Relaxed surfaces of PdAs2 (Pa-3)

Miller indices refer to the conventional cell with roughly a = 6.0 Å. A slab's termination, or an adsorbate's site, needn't be the most stable one. Unless it was free, the lattice is the bulk crystal's, which may come from another functional.

A (100) slab with O added as an adsorbate (As16OPd8), relaxed in RPBE with the first 16 atoms held:
25
Lattice="6.1216 0 0 0 6.1216 0 0 0 24.8855" pbc="T T F"
As 2.247 2.052 6.054
As 0.814 5.113 6.054
Pd 0.015 2.904 6.806
Pd 3.046 5.965 6.806
As 5.429 0.559 7.236
As 3.753 3.62 7.236
As 2.317 0.942 8.956
As 0.744 4.002 8.956
Pd 6.091 0.181 9.676
Pd 3.092 3.242 9.676
As 5.43 2.544 10.343
As 3.753 5.604 10.343
As 2.369 2.544 12.043
As 0.692 5.604 12.043
Pd 3.03 0.181 12.709
Pd 0.031 3.242 12.709
As 3.781 4.01 13.429
As 5.409 0.914 13.461
As 2.494 0.767 15.124
As 0.84 3.717 15.096
Pd 0.127 6.084 15.611
Pd 3.167 3.211 15.68
As 3.989 5.449 16.437
As 0.056 2.102 16.888
O 4.545 2.579 17.191

A (100) slab with CO added as an adsorbate (As16COPd8), relaxed in RPBE with the first 16 atoms held:
26
Lattice="6.1216 0 0 0 6.1216 0 0 0 24.8855" pbc="T T F"
As 2.247 2.052 6.054
As 0.814 5.113 6.054
Pd 0.015 2.904 6.806
Pd 3.046 5.965 6.806
As 5.429 0.559 7.236
As 3.753 3.62 7.236
As 2.317 0.942 8.956
As 0.744 4.002 8.956
Pd 6.091 0.181 9.676
Pd 3.092 3.242 9.676
As 5.43 2.544 10.343
As 3.753 5.604 10.343
As 2.369 2.544 12.043
As 0.692 5.604 12.043
Pd 3.03 0.181 12.709
Pd 0.031 3.242 12.709
As 5.383 0.94 13.384
As 3.778 3.951 13.478
As 2.399 0.775 15.103
As 0.674 3.883 15.102
Pd 6.105 0.13 15.606
Pd 3.086 3.203 15.799
As 5.444 2.361 16.453
As 3.874 5.563 16.52
C 2.579 2.925 17.704
O 2.389 2.808 18.831

A (100) slab with CO added as an adsorbate (As16COPd8), relaxed in RPBE with the first 16 atoms held:
26
Lattice="6.1216 0 0 0 6.1216 0 0 0 24.8855" pbc="T T F"
As 2.247 2.052 6.054
As 0.814 5.113 6.054
Pd 0.015 2.904 6.806
Pd 3.046 5.965 6.806
As 5.429 0.559 7.236
As 3.753 3.62 7.236
As 2.317 0.942 8.956
As 0.744 4.002 8.956
Pd 6.091 0.181 9.676
Pd 3.092 3.242 9.676
As 5.43 2.544 10.343
As 3.753 5.604 10.343
As 2.369 2.544 12.043
As 0.692 5.604 12.043
Pd 3.03 0.181 12.709
Pd 0.031 3.242 12.709
As 5.383 0.94 13.429
As 3.799 4 13.43
As 2.377 0.574 15.152
As 0.683 3.635 15.152
Pd 3.076 2.925 15.585
Pd 6.105 5.986 15.585
As 5.308 2.073 16.351
As 3.873 5.134 16.351
C 1.072 0.245 20.455
O 1.809 1.101 20.606
